Relaxed structures: amorphous SiO2/HfO2 with an oxide layer of 75% Ho and 25% W

Each slab has the added oxide between SiO2 below and HfO2 above. Learned potentials melted, quenched and relaxed it. DFT then relaxed only its middle, for up to 12 steps.

A slab (Hf24Ho6O111Si24W2), relaxed in r2SCAN:
167
Lattice="10.5 0 0 0 10.5 0 0 0 29" pbc="T T F"
O 6.755 5.609 5.024
O 3.919 6.022 5.015
O 9.316 6.219 5.032
O 10.026 8.776 5.031
O 8.464 3.611 5.199
O 1.366 6.71 5.197
O 8.96 0.891 5.413
Si 8.218 5.173 5.598
Si 10.4 7.28 5.599
O 2.693 2.35 5.711
Si 5.292 5.45 5.698
O 5.055 3.831 5.765
O 0.951 0.298 5.878
Si 9.948 10.167 5.881
Si 2.692 6.386 6.049
Si 8.991 2.382 6.118
O 4.995 1.237 6.406
Si 4.161 2.634 6.383
O 0.071 2.704 6.39
Si 1.38 1.749 6.477
O 3.12 7.67 6.943
O 5.299 9.043 7.017
O 2.547 5.173 7.142
O 5.401 6.365 7.065
O 8.339 5.241 7.217
O 10.437 7.407 7.229
O 9.418 9.768 7.379
Si 5.199 0.071 7.532
O 8.08 2.36 7.472
Si 4.609 7.704 7.6
O 3.86 3.095 7.905
O 1.715 1.569 8.04
O 6.625 0.3 8.239
Si 9.597 8.398 8.229
O 3.906 0.121 8.51
Si 3.162 4.442 8.47
O 8.208 7.57 8.498
Si 7.558 1.517 8.729
Si 8.342 5.941 8.658
Si 2.645 0.883 9.174
O 4.913 7.563 9.184
O 6.914 5.561 9.325
O 4.265 5.108 9.447
O 1.902 4.205 9.488
O 8.848 1.002 9.562
O 9.62 5.722 9.648
O 6.687 2.456 9.748
O 10.357 8.287 9.671
Si 5.492 6.156 9.852
O 1.737 10.393 10.049
O 2.976 2.049 10.253
Si 10.007 6.991 10.636
O 0.249 2.529 10.713
Si 1.778 3.098 10.681
Si 9.538 1.468 10.954
Si 6.695 2.196 11.348
O 5.513 6.16 11.424
O 8.676 7.346 11.472
Si 1.272 10.349 11.614
O 10.155 0.147 11.654
O 5.967 0.777 11.68
O 0.681 6.614 11.696
O 8.295 2.142 11.811
O 1.76 8.893 12.021
O 2.244 3.587 12.152
O 6.018 3.32 12.294
Ho 4.16 4.811 12.361
O 1.897 0.912 12.642
Si 1.773 7.422 12.621
O 3.146 6.643 12.731
Si 8.265 7.117 13.014
O 6.73 7.782 13.14
Hf 5.451 0.183 13.453
O 8.28 5.597 13.481
O 4.429 8.963 13.69
Hf 2.466 2.291 13.982
Ho 7.301 3.871 14.006
O 9.123 8.025 13.991
O 4.183 1.356 14.195
O 1.387 7.744 14.211
O 3.494 3.949 14.33
O 5.567 5.64 14.305
W 5.362 7.516 14.321
O 7.129 0.544 14.439
O 8.944 2.538 14.606
O 10.242 0.167 14.988
W 8.688 0.937 15.392
O 3.744 6.961 15.539
Si 2.223 7.495 15.587
O 6.172 8.161 15.708
Ho 10.031 8.554 15.691
O 1.762 2.264 15.876
O 6.266 3.337 15.919
Ho 4.396 4.705 16.024
O 1.281 6.366 16.27
O 1.949 8.88 16.437
O 8.387 9.741 16.383
O 8.436 1.705 17.061
O 2.691 4.368 17.708
Hf 1.489 2.619 17.753
Hf 6.795 2.771 17.789
Ho 6.849 9.322 17.804
O 5.809 0.888 17.977
O 5.453 4.481 18.034
O 8.119 7.459 17.997
O 0.473 0.747 18.078
O 0.156 4.163 18.051
O 7.994 4.443 18.079
O 5.486 7.571 18.11
O 0.261 7.849 18.133
Hf 1.289 5.874 18.197
Hf 1.43 9.52 18.335
Hf 6.83 6.018 18.634
O 3.049 2.028 18.912
O 3.22 9.578 19.111
O 2.872 6.524 19.226
O 8.403 9.677 19.398
Hf 4.557 0.819 19.546
Hf 9.509 0.874 19.633
O 8.222 2.395 19.557
Ho 4.006 4.231 19.567
Hf 9.332 4.189 19.636
Hf 9.333 7.787 19.619
Hf 4.317 7.841 19.654
O 0.215 5.982 19.997
O 0.265 2.558 20.091
O 5.463 2.566 20.055
O 8.199 6.026 20.098
O 0.368 9.514 20.107
O 5.569 9.528 20.082
O 5.429 6.059 20.161
O 4.35 0.786 21.744
O 9.6 0.792 21.742
O 4.354 4.287 21.744
O 9.603 4.293 21.743
O 4.356 7.792 21.747
O 9.607 7.785 21.745
O 1.625 0.786 21.938
O 6.875 0.788 21.941
O 1.629 4.287 21.94
O 6.879 4.288 21.939
O 1.634 7.786 21.938
O 6.881 7.785 21.94
Hf 0.511 2.537 22.225
Hf 5.761 2.538 22.228
Hf 0.513 6.038 22.229
Hf 5.764 6.037 22.229
Hf 0.514 9.535 22.225
Hf 5.762 9.536 22.229
Hf 3.096 0.785 23.327
Hf 8.345 0.787 23.326
Hf 3.096 4.285 23.328
Hf 8.348 4.287 23.328
Hf 3.1 7.786 23.33
Hf 8.35 7.786 23.328
O 4.388 2.536 23.697
O 9.638 2.539 23.694
O 4.391 6.034 23.698
O 9.642 6.037 23.7
O 4.391 9.538 23.702
O 9.64 9.539 23.693
O 1.947 2.534 23.754
O 7.198 2.539 23.755
O 1.95 6.037 23.758
O 7.201 6.037 23.757
O 1.949 9.535 23.754
O 7.2 9.536 23.755

A slab (Hf24Ho6O111Si24W2), relaxed in r2SCAN:
167
Lattice="10.5 0 0 0 10.5 0 0 0 30" pbc="T T F"
O 10.09 9.16 5.393
O 9.346 1.275 5.477
O 10.116 6.56 5.463
O 9.196 4.045 5.609
O 2.081 8.043 5.703
Si 0.441 7.893 5.975
O 7.469 5.895 6.143
Si 9.2 10.285 6.169
Si 9.087 5.543 6.254
O 4.703 9.292 6.293
O 7.614 9.796 6.266
Si 9.341 2.633 6.398
O 4.55 5.86 6.45
O 5.853 1.203 6.46
Si 3.198 8.731 6.775
Si 6.062 10.117 6.805
O 5.995 3.833 6.92
Si 6.083 5.442 6.917
O 0.166 2.857 7.3
Si 6.465 2.39 7.403
O 8.076 2.392 7.378
O 2.293 9.936 7.369
O 0.282 7.858 7.616
O 10.027 10.475 7.574
O 1.754 5.787 7.718
Si 3.392 6.002 7.651
O 9.614 5.577 7.831
O 3.493 7.612 7.928
Si 1.002 10.329 8.269
O 6.267 6.156 8.36
Si 0.398 6.431 8.427
O 6.15 9.936 8.421
O 3.85 4.76 8.621
Si 0.568 2.601 8.842
O 1.461 1.271 8.85
O 6.029 2.026 8.92
O 1.426 3.847 9.373
Si 6.391 0.565 9.574
O 0.937 9.451 9.675
Si 6.678 6.737 9.789
O 8.234 7.226 9.844
O 9.908 2.359 9.913
Si 2.939 4.176 9.875
O 0.287 6.619 10.004
O 7.921 0.657 10.072
O 5.698 7.939 10.177
O 3.607 2.859 10.443
O 3.428 9.244 10.46
O 7.65 3.193 10.747
Si 8.671 1.918 10.821
Si 9.409 6.725 10.849
O 5.576 0.035 10.933
O 6.585 5.562 10.881
Si 1.914 9.511 10.95
O 2.706 5.316 11.068
Si 4.902 8.981 11.105
O 9.091 5.283 11.52
Si 7.641 4.563 11.569
O 1.811 0.389 11.855
O 9.548 7.763 12.054
Ho 3.399 1.848 12.208
O 1.647 8.566 12.27
O 8.846 1.532 12.36
O 4.739 4.761 12.461
Si 3.141 5.034 12.612
O 4.884 8.54 12.621
O 5.454 2.258 12.848
O 2.483 3.585 13.148
O 7.189 4.258 13.112
Ho 7.067 0.752 13.24
Si 5.653 3.782 13.345
O 7.707 9.255 13.285
Si 8.987 8.376 13.415
W 1.846 9.812 13.742
O 3.517 0.082 13.898
O 2.928 5.977 13.909
O 10.306 9.029 14.188
O 1.027 0.729 14.576
Ho 4.443 7.827 14.577
O 8.774 7.316 14.698
O 5.059 3.88 14.847
O 2.312 8.568 14.894
O 6.441 1.17 15.24
Ho 2.328 4.101 15.308
O 5.602 6.379 15.626
O 3.146 2.094 15.802
W 9.993 8.028 15.944
Hf 4.761 0.691 16.039
O 5.363 9.283 15.995
Si 5.282 4.91 16.11
O 0.5 6.666 16.243
Hf 1.489 1.167 16.496
O 0.233 9.644 16.629
O 0.819 3.123 16.69
O 3.756 4.777 16.808
O 6.379 4.183 17.03
O 2.993 10.37 17.023
O 8.846 8.133 17.386
Ho 6.719 9.222 17.838
O 5.32 0.654 18.157
O 1.085 0.662 18.523
Ho 0.049 4.295 18.525
O 8.497 0.065 18.565
O 1.649 5.79 18.595
O 4.847 8.541 18.643
O 8.505 5.227 18.719
O 1.573 8.521 18.722
Hf 10.255 9.518 18.691
O 5.109 5.847 18.762
Hf 6.624 4.405 18.95
Hf 3.363 4.694 18.856
Hf 3.226 9.605 18.86
O 2.016 3.243 19.292
O 4.762 3.334 19.47
O 7.119 2.591 19.667
O 7.052 7.922 19.712
O 10.003 2.638 19.863
Hf 5.27 1.493 19.983
O 10.052 7.991 20.01
Hf 8.506 1.26 20.168
Hf 1.286 1.701 20.204
Hf 8.562 6.635 20.187
Hf 1.522 7.019 20.176
Hf 5.113 7.2 20.195
O 3.315 0.6 20.359
O 3.272 8.173 20.52
O 10.293 0.154 20.638
O 10.382 5.54 20.647
O 6.746 0.259 20.696
O 6.773 5.543 20.715
O 3.272 5.63 20.658
O 1.537 1.466 22.296
O 5.048 1.46 22.301
O 8.548 1.465 22.298
O 1.532 6.713 22.293
O 5.048 6.71 22.295
O 8.536 6.716 22.296
O 1.537 4.19 22.487
O 5.04 4.184 22.485
O 8.538 4.189 22.489
O 1.543 9.44 22.483
O 5.045 9.437 22.488
O 8.544 9.438 22.493
Hf 3.293 0.056 22.78
Hf 6.796 0.056 22.782
Hf 10.293 0.06 22.78
Hf 3.289 5.303 22.774
Hf 6.789 5.307 22.779
Hf 10.286 5.308 22.777
Hf 1.538 2.723 23.878
Hf 5.041 2.722 23.88
Hf 8.54 2.722 23.88
Hf 1.54 7.973 23.873
Hf 5.042 7.97 23.877
Hf 8.542 7.97 23.881
O 3.29 1.431 24.247
O 3.29 6.681 24.239
O 10.287 6.682 24.249
O 6.797 1.432 24.251
O 10.293 1.432 24.254
O 3.289 3.872 24.305
O 6.786 3.873 24.308
O 10.288 3.874 24.307
O 6.791 6.681 24.253
O 3.29 9.12 24.305
O 6.79 9.122 24.31
O 10.296 9.123 24.307

A slab (Hf24Ho6O111Si24W2), relaxed in r2SCAN:
167
Lattice="10.5 0 0 0 10.5 0 0 0 29" pbc="T T F"
O 8.869 8.301 5.069
O 10.175 5.834 5.191
O 0.759 0.532 5.327
O 6.502 7.397 5.317
O 6.655 10.052 5.32
O 0.396 3.266 5.372
O 6.299 2.237 5.456
O 8.28 4 5.471
O 0.887 8.255 5.631
Si 7.415 8.677 5.714
Si 10.03 7.358 5.757
Si 9.808 4.388 5.865
O 5.803 4.938 5.869
Si 6.811 3.659 6.063
Si 0.844 1.93 6.178
Si 6.358 0.833 6.301
Si 0.954 9.727 6.313
Si 6.037 6.415 6.512
O 2.39 1.992 6.74
O 4.859 0.7 7.017
O 2.43 9.941 6.981
O 7.738 0.859 7.199
O 4.779 7.23 7.154
O 9.678 7.114 7.321
O 10.159 9.803 7.335
O 10.222 1.77 7.377
O 7.6 8.695 7.356
Si 3.263 0.778 7.451
O 9.866 4.404 7.48
O 6.827 3.411 7.659
O 7.197 6.24 7.671
Si 9.21 0.554 7.846
Si 8.287 7.394 8.089
O 2.878 5.903 8.221
O 4.265 3.652 8.478
Si 3.914 7.117 8.497
Si 0.032 4.01 8.884
O 3.185 8.472 8.854
O 3.03 0.666 9.036
Si 5.815 3.312 8.953
O 1.606 3.839 8.969
Si 3.08 4.547 9.111
O 9.117 0.63 9.449
O 5.026 6.855 9.648
O 8.374 7.663 9.623
O 5.828 1.869 9.704
Si 3.272 9.741 9.843
O 6.198 4.47 10.015
O 9.843 3.979 10.294
O 4.805 9.944 10.355
O 3.656 4.947 10.589
Si 5.193 5.595 10.637
Si 5.059 0.993 10.875
O 2.132 9.377 10.899
Si 9.288 0.55 11.053
O 0.335 0.584 11.48
O 3.741 1.552 11.527
O 9.423 6.162 11.632
Ho 7.843 7.461 11.653
O 8.254 9.87 11.689
O 8.498 1.69 11.928
Si 10.015 4.743 11.92
O 5.874 6.139 11.98
O 5.996 0.771 12.21
O 1.117 4.732 12.189
Si 1.292 9.93 12.167
Si 7.521 0.594 12.668
O 0.161 8.916 12.745
O 9.189 4.018 13.094
O 3.417 3.655 13.178
O 2.36 10.156 13.338
Si 2.254 4.788 13.394
O 6.622 3.253 13.579
O 3.138 6.202 13.583
Ho 3.869 1.373 13.697
O 8.405 7.939 13.699
Ho 5.146 4.85 13.789
O 7.587 0.202 14.215
Si 7.963 3.918 14.192
W 9.872 8.63 14.505
O 7.352 5.456 14.588
O 4.687 9.845 14.581
Ho 3.063 8.281 14.704
O 1.481 4.537 14.792
O 0.609 7.477 14.86
O 10.482 10.326 15.095
O 2.277 1.65 15.198
O 8.517 3.256 15.556
O 4.253 4.289 15.671
Hf 6.231 10.343 15.674
O 5.453 1.645 15.92
O 8.852 8.307 16.149
O 2.165 9.511 16.22
W 1.247 0.72 16.287
Hf 7.404 6.593 16.253
O 6.006 8.211 16.315
Hf 2.402 4.995 16.463
O 2.657 6.968 16.579
O 0.059 1.97 16.811
Hf 5.274 3.311 17.218
O 6.061 5.475 17.257
O 8.633 5.478 17.312
Hf 9.203 3.514 17.416
O 0.644 4.593 17.626
O 0.216 9.895 17.718
O 7.18 10.143 17.67
O 2.21 1.003 17.933
O 3.552 4.16 17.994
Hf 1.878 8.461 18.05
O 7.162 3.355 18.111
O 3.879 9.233 18.069
Hf 9.02 8.852 18.168
Hf 5.733 8.484 18.378
O 7.576 7.432 18.502
O 10.48 7.511 18.581
O 5.013 1.774 18.657
O 9.145 2.11 18.962
Hf 7.132 5.393 19.107
O 2.281 6.819 19.183
Hf 3.746 0.352 19.275
Ho 7.183 1.213 19.342
Ho 0.289 0.864 19.355
Hf 0.425 5.66 19.357
O 5.239 6.886 19.372
Hf 3.765 5.479 19.503
O 9.055 4.784 19.772
O 1.998 9.722 19.835
O 8.994 9.962 19.828
O 5.526 4.392 19.913
O 5.551 9.907 19.866
O 1.954 4.459 20.004
O 0.249 0.501 21.518
O 3.752 0.496 21.517
O 7.257 0.5 21.521
O 3.755 5.747 21.526
O 7.26 5.749 21.526
O 0.253 5.752 21.53
O 0.256 3.224 21.726
O 3.752 3.22 21.715
O 7.257 3.223 21.721
O 0.257 8.471 21.718
O 3.758 8.469 21.712
O 7.261 8.472 21.715
Hf 2.005 4.338 22.013
Hf 5.505 4.338 22.007
Hf 9.007 4.341 22.014
Hf 2.007 9.586 21.997
Hf 5.509 9.587 22.001
Hf 9.008 9.591 22.004
Hf 0.254 1.749 23.108
Hf 3.753 1.749 23.103
Hf 7.255 1.751 23.108
Hf 0.257 7.005 23.113
Hf 3.758 7.003 23.107
Hf 7.259 7.003 23.108
O 2.003 0.456 23.468
O 5.504 0.456 23.474
O 9.005 0.458 23.478
O 2.006 2.897 23.54
O 5.501 2.898 23.53
O 9.004 2.9 23.54
O 2.007 5.71 23.484
O 5.51 5.707 23.478
O 9.006 5.711 23.488
O 5.508 8.15 23.529
O 2.01 8.152 23.531
O 9.008 8.154 23.535

A slab (Hf24Ho6O111Si24W2), relaxed in r2SCAN:
167
Lattice="10.5 0 0 0 10.5 0 0 0 29" pbc="T T F"
O 4.819 0.511 5.103
O 2.461 5.691 5.266
O 5.513 8.206 5.254
O 10.147 10.12 5.343
O 2.208 0.648 5.431
O 5.112 5.533 5.443
O 7.657 6.452 5.408
O 1.726 8.403 5.37
O 7.354 10.024 5.37
O 3.628 3.132 5.457
O 10.402 6.494 5.636
Si 5.764 9.775 5.698
Si 3.611 1.467 5.779
Si 6.106 6.777 5.846
Si 1.202 9.896 5.849
Si 3.704 4.766 5.869
Si 1.471 6.856 5.904
Si 8.765 9.824 6.187
Si 8.962 6.721 6.378
O 8.879 8.307 6.783
O 5.441 9.821 7.305
O 8.666 0.412 7.377
O 3.866 1.414 7.38
O 8.414 3.063 7.525
O 3.632 4.993 7.49
O 1.766 6.825 7.513
O 6.324 6.992 7.452
O 1.096 9.805 7.454
O 8.94 5.704 7.658
Si 5.03 0.634 8.196
O 6.371 1.542 8.247
Si 7.987 1.631 8.174
Si 3.048 6.274 8.334
Si 8.961 4.293 8.455
O 4.09 7.516 8.533
O 0.04 3.918 8.815
Si 5.62 7.182 8.861
Si 0.879 10.298 9.004
O 1.029 1.404 9.102
O 8.69 1.729 9.638
O 4.82 0.076 9.723
O 7.888 4.376 9.693
O 2.433 5.828 9.71
O 5.663 5.808 9.673
O 9.947 9.945 9.737
Si 0.991 2.917 9.775
O 2.637 3.251 9.751
O 6.223 8.287 9.802
O 1.919 9.447 9.954
Si 8.846 0.368 10.482
Si 6.515 4.722 10.485
O 7.37 10.305 10.464
O 5.343 3.556 10.596
Si 5.905 9.659 10.588
Si 3.736 3.446 10.931
O 0.536 2.943 11.315
Si 2.346 5.964 11.283
Si 1.987 8.872 11.464
O 0.811 5.84 11.729
O 2.842 7.487 11.662
O 3.634 2.087 11.835
O 3.268 4.742 11.85
O 7.033 5.353 11.89
O 9.153 0.674 12.053
O 5.599 9.384 12.131
O 0.552 8.656 12.196
O 2.78 9.969 12.398
Si 3.066 0.996 12.85
O 8.481 7.339 12.931
O 6.79 1.633 13.348
O 5.539 4.035 13.308
Si 7.749 5.859 13.253
Hf 10.481 6.752 13.267
Ho 0.3 3.41 13.402
Si 8.284 1.06 13.45
O 1.673 1.403 13.6
O 9.13 5.036 13.572
Ho 6.75 8.595 13.729
Ho 0.089 10.124 13.904
O 4.222 0.967 14.025
O 8.312 10.072 14.146
O 9.425 1.911 14.181
W 5.362 2.625 14.219
O 1.237 5.363 14.267
O 6.742 6.335 14.455
O 0.577 8.027 14.668
O 3.639 3.26 14.864
O 3.601 6.574 15.529
Ho 2.54 8.416 15.512
Hf 2.581 4.811 15.631
O 5.662 8.712 15.585
Ho 2.598 1.429 15.799
O 6.179 2.936 15.756
O 1.072 10.29 15.815
O 1.157 3.196 15.874
O 3.804 10.008 16.346
Ho 5.619 6.461 16.56
O 6.62 0.676 17.202
O 4.25 4.624 17.177
W 5.5 9.8 17.191
O 4.172 1.792 17.44
O 9.638 1.372 17.497
O 1.765 5.217 17.485
O 6.852 4.907 17.6
O 9.732 4.992 17.555
O 1.77 8.294 17.553
O 9.648 8.375 17.571
O 6.561 8.35 17.736
O 1.611 1.415 17.78
Hf 0.29 3.135 17.794
Hf 5.614 3.226 17.806
Hf 0.395 10.155 17.845
Hf 0.284 6.701 18.021
O 4.194 6.82 18.614
O 4.478 9.802 18.775
Hf 3.183 5.056 18.991
Hf 8.331 1.288 19.112
Hf 3.073 1.628 19.113
Hf 8.257 4.96 19.067
Hf 8.168 8.396 19.139
Hf 3.058 8.366 19.158
O 9.4 3.147 19.301
O 6.914 2.938 19.384
O 1.73 3.273 19.406
O 4.278 3.348 19.415
O 9.559 10.144 19.372
O 9.505 6.662 19.477
O 1.843 10.137 19.497
O 1.742 6.67 19.584
O 7.066 6.668 19.64
O 7.076 10.175 19.621
O 2.915 1.411 21.205
O 8.168 1.411 21.223
O 2.911 4.91 21.204
O 8.163 4.915 21.222
O 2.917 8.424 21.206
O 8.172 8.421 21.223
O 0.386 1.411 21.409
O 5.642 1.413 21.415
O 0.383 4.91 21.405
O 5.638 4.915 21.409
O 0.389 8.413 21.41
O 5.643 8.416 21.414
Hf 1.499 3.161 21.688
Hf 6.753 3.164 21.705
Hf 1.498 6.662 21.687
Hf 6.752 6.664 21.706
Hf 1.503 10.163 21.691
Hf 6.757 10.164 21.708
Hf 4.162 1.413 22.795
Hf 9.42 1.409 22.805
Hf 4.161 4.913 22.793
Hf 9.417 4.909 22.804
Hf 4.165 8.416 22.794
Hf 9.422 8.411 22.806
O 0.065 3.16 23.223
O 2.868 3.164 23.162
O 5.308 3.166 23.223
O 8.122 3.162 23.179
O 0.065 6.657 23.221
O 2.869 6.665 23.156
O 5.308 6.663 23.224
O 8.123 6.664 23.179
O 0.069 10.16 23.226
O 2.872 10.168 23.166
O 5.312 10.163 23.227
O 8.126 10.164 23.184

A slab (Hf24Ho6O111Si24W2), relaxed in r2SCAN:
167
Lattice="10.5 0 0 0 10.5 0 0 0 30" pbc="T T F"
O 3.666 2.724 5.543
O 3.032 5.545 5.466
O 1.016 7.548 5.5
O 10.329 9.98 5.691
O 8.821 7.913 5.767
O 4.324 0.111 5.927
O 6.169 8.656 5.891
O 1.853 0.997 6.074
O 6.963 6.157 6.131
Si 2.386 6.914 6.148
O 3.54 8.05 6.128
O 9.912 2.078 6.187
Si 3.625 4.202 6.232
Si 10.304 8.427 6.169
Si 3.38 1.358 6.394
Si 7.364 7.682 6.434
Si 0.332 0.782 6.509
Si 4.714 9.126 6.472
O 7.902 3.769 6.619
O 5.187 4.408 6.599
O 10.488 4.592 6.911
Si 6.7 4.818 6.977
Si 9.413 3.357 7.054
O 2.556 3.998 7.455
O 1.871 6.428 7.631
O 10.494 8.426 7.799
Si 1.29 4.928 7.867
O 3.558 1.579 8.001
O 7.48 7.823 8.034
O 0.295 0.471 8.113
O 4.841 9.188 8.073
O 9.469 2.91 8.615
O 6.757 5.049 8.588
Si 10.331 9.633 8.889
O 4.723 3.605 9.215
Si 4.239 2.039 9.37
O 0.831 4.603 9.39
O 8.81 9.712 9.377
Si 7.764 8.477 9.491
O 5.415 0.922 9.556
Si 5.132 9.81 9.552
Si 5.809 4.68 9.836
Si 10.337 3.388 9.869
O 6.442 9.091 10.117
O 0.883 9.308 10.066
O 0.636 2.042 10.19
O 4.887 5.866 10.448
O 3.222 1.763 10.6
O 8.308 7.485 10.658
O 4.014 9.432 10.652
O 6.919 4.256 10.944
O 9.47 3.867 11.129
Si 1.754 1.726 11.285
Si 1.05 9.284 11.677
Si 8.181 4.412 11.939
O 1.263 0.378 12.045
Si 4.378 5.948 12.012
O 2.783 5.495 12.13
O 10.353 8.268 12.14
O 1.723 3.001 12.237
Si 8.915 7.512 12.168
Si 3.932 8.957 12.212
O 2.342 8.637 12.383
O 8.764 5.905 12.546
O 4.581 7.492 12.498
O 5.253 4.976 12.891
Si 2.054 4.349 13.005
O 4.574 10.045 13.214
O 7.895 3.72 13.359
O 8.227 8.28 13.446
O 0.719 4.69 13.884
O 3.046 3.854 14.232
Ho 5.557 3.601 14.439
O 10.271 9.966 14.427
Si 4.639 0.019 14.831
Ho 9.179 4.872 14.79
O 5.66 1.311 15.089
W 9.097 8.841 15.087
O 3.143 0.466 15.193
O 9.692 7.018 15.293
O 0.987 2.417 15.508
W 1.785 4.005 15.706
O 2.195 5.982 15.733
O 5.071 9.175 15.665
O 4.967 5.118 15.796
O 7.757 9.781 15.803
O 7.239 3.796 15.956
Ho 4.138 7.179 16.049
Ho 1.318 0.176 16.068
O 0.143 4.705 16.529
O 6.573 6.982 16.702
O 2.367 8.495 16.695
Ho 7.351 1.609 16.795
O 10.095 8.97 16.775
O 3.041 3.513 16.858
Hf 0.805 7.026 16.934
Hf 6.373 5.145 17.247
O 9.179 2.431 17.287
Ho 6.36 8.968 17.623
O 1.589 0.385 18.226
O 9.834 6.713 18.305
O 4.552 7.748 18.29
O 8.158 10.475 18.283
O 1.816 5.833 18.365
O 4.667 10.374 18.352
Hf 9.795 3.85 18.467
O 8.005 4.852 18.518
O 4.77 5.027 18.538
Hf 2.963 9.156 18.744
O 1.187 3.129 18.801
Hf 2.947 4.103 18.832
O 1.057 8.377 18.796
O 6.512 2.045 18.904
Hf 9.552 8.931 18.91
O 7.693 8.038 19.098
Hf 4.862 1.09 19.891
Hf 8.145 1.156 19.941
Hf 1.241 1.401 19.892
O 3.348 2.442 19.851
O 9.646 2.472 19.976
Hf 8.357 6.351 19.976
Hf 4.583 6.495 20.003
Hf 1.065 6.758 20.082
O 2.974 7.784 20.281
O 9.99 10.474 20.294
O 10.081 5.157 20.404
O 2.946 10.495 20.417
O 3.016 5.227 20.522
O 6.438 5.777 20.487
O 6.49 0.027 20.556
O 9.848 7.78 20.582
O 1.224 1.163 22.122
O 4.731 1.165 22.117
O 8.234 1.159 22.126
O 1.22 6.41 22.122
O 4.729 6.41 22.118
O 8.226 6.409 22.122
O 1.224 3.886 22.311
O 4.727 3.888 22.311
O 8.225 3.881 22.311
O 1.228 9.138 22.314
O 4.732 9.14 22.302
O 8.234 9.135 22.313
Hf 2.975 5.006 22.604
Hf 6.478 5.006 22.605
Hf 9.974 5.005 22.604
Hf 2.981 10.257 22.6
Hf 6.485 10.258 22.6
Hf 9.981 10.258 22.611
Hf 1.227 2.421 23.703
Hf 4.729 2.423 23.7
Hf 8.227 2.421 23.706
Hf 1.225 7.672 23.703
Hf 4.728 7.675 23.695
Hf 8.227 7.67 23.704
O 2.983 1.133 24.068
O 6.479 1.134 24.07
O 9.982 1.132 24.083
O 2.976 3.574 24.131
O 6.476 3.575 24.135
O 9.975 3.573 24.131
O 2.976 6.385 24.068
O 6.479 6.384 24.074
O 9.976 6.381 24.074
O 2.982 8.824 24.125
O 6.476 8.825 24.126
O 9.978 8.823 24.139
